Relaxed surfaces of GaAgZnSe3 (Cc)

Miller indices refer to the conventional cell with roughly a = 7.1 Å, b = 12.3 Å, c = 7.1 Å, beta = 109.5°. A slab's termination, or an adsorbate's site, needn't be the most stable one. Unless it was free, the lattice is the bulk crystal's, which may come from another functional.

A (13-3) slab (12 Ag, 12 Ga, 36 Se and 12 Zn atoms), relaxed in r2SCAN with the first 24 atoms held:
72
Lattice="12.2337 0 0 4.1404 11.7337 0 0 0 24.7206" pbc="T T F"
Se 8.659 9.359 11.238
Ag 2.447 2.242 11.28
Ga 6.645 2.254 11.326
Se 8.652 3.498 11.313
Se 4.656 3.71 11.293
Ga 10.744 8.135 11.336
Ag 14.733 8.081 11.26
Se 4.631 9.655 11.346
Zn 10.638 2.126 11.357
Se 12.52 3.752 11.416
Zn 6.548 8.053 11.399
Se 12.604 9.584 11.463
Se 10.562 0.573 13.257
Ag 8.491 5.19 13.299
Ga 12.689 5.202 13.345
Se 2.462 6.445 13.332
Se 10.699 6.658 13.312
Ag 8.543 11.029 13.279
Se 6.534 0.869 13.366
Zn 4.448 5.073 13.376
Se 6.33 6.699 13.435
Zn 12.591 11.001 13.418
Ga 4.554 11.083 13.355
Se 2.273 0.798 13.482
Se 8.706 3.331 6.853
Se 12.946 9.299 6.909
Se 9.06 9.701 7.12
Se 4.8 3.879 7.236
Se 12.537 3.841 7.257
Se 4.499 9.665 7.317
Ga 10.675 2.575 7.833
Ag 6.833 8.572 7.788
Ga 10.954 8.551 7.825
Zn 6.675 2.557 7.871
Ag 2.565 2.715 7.856
Zn 14.872 8.331 7.955
Ag 8.641 4.868 9.01
Ag 12.728 10.782 9.071
Ga 4.759 5.14 9.246
Zn 8.696 10.845 9.249
Se 2.597 0.547 9.257
Se 10.767 0.702 9.333
Zn 12.737 5.074 9.34
Se 2.616 6.352 9.274
Se 10.791 6.692 9.348
Ga 4.758 10.997 9.251
Se 6.51 0.74 9.435
Se 6.64 6.577 9.449
Se 4.397 3.536 15.307
Se 12.567 3.752 15.327
Se 4.442 9.545 15.312
Ga 6.471 2.307 15.393
Se 8.481 3.594 15.433
Ga 6.505 8.113 15.422
Zn 10.515 8.105 15.4
Se 8.506 9.411 15.351
Se 12.572 9.555 15.399
Ag 10.514 1.878 15.623
Zn 2.359 2.096 15.551
Ag 14.621 7.639 15.696
Zn 8.36 5.566 16.726
Ag 4.251 5.594 16.942
Ga 12.558 5.559 16.91
Zn 4.425 11.407 16.89
Ga 12.613 11.427 16.854
Ag 8.27 11.479 16.88
Se 6.49 0.883 17.351
Se 10.48 6.619 17.352
Se 6.485 6.842 17.432
Se 2.053 1.021 17.654
Se 10.432 0.451 17.843
Se 14.322 6.48 18.028

A (110) slab (8 Ag, 8 Ga, 24 Se and 8 Zn atoms), relaxed in r2SCAN with the first 18 atoms held:
48
Lattice="7.1474 0 0 -2.0041 13.7297 0 0 0 26.2141" pbc="T T F"
Zn 2.693 0.448 11.077
Zn 1.691 7.312 11.077
Se 3.965 6.519 11.255
Se 2.963 13.384 11.255
Ag 4.022 4.02 12.104
Ag 3.02 10.885 12.104
Se 6.543 3.39 12.386
Se 5.541 10.255 12.386
Ag 6.365 0.857 13.107
Ag 5.363 7.722 13.107
Se 1.75 0.158 13.361
Se 0.748 7.023 13.361
Zn 0.543 4.682 14.071
Zn -0.459 11.547 14.071
Se 2.848 3.808 14.472
Se 1.846 10.673 14.472
Ga 2.748 1.439 15.156
Ga 1.746 8.304 15.156
Se 3.407 12.359 7.327
Se 4.135 5.555 7.434
Ag 1.069 12.758 7.977
Se 6.314 2.34 8.478
Se 5.367 9.113 8.488
Zn 4.207 3.598 8.677
Zn 3.312 10.358 8.672
Ga 6.074 0.033 9.19
Ga 5.167 6.685 9.2
Se 0.392 5.978 9.425
Se -0.778 12.811 9.614
Se 2.592 2.733 10.244
Ga 0.333 3.686 10.21
Se 1.63 9.629 10.23
Ga -0.68 10.398 10.21
Se 5.023 0.522 15.341
Se 3.969 7.35 15.358
Se 6.33 4.329 16.106
Se 5.396 11.205 16.164
Zn 6.661 1.969 16.308
Zn 5.572 8.82 16.282
Ga 3.051 11.943 16.261
Ga 3.946 4.992 16.385
Se 0.423 7.85 17.129
Se 1.585 1.342 17.225
Ag 0.038 12.522 17.58
Ag 1.069 5.015 17.673
Ag 1.325 9.916 18.129
Se 2.42 12.075 18.519
Se 3.374 4.958 18.58
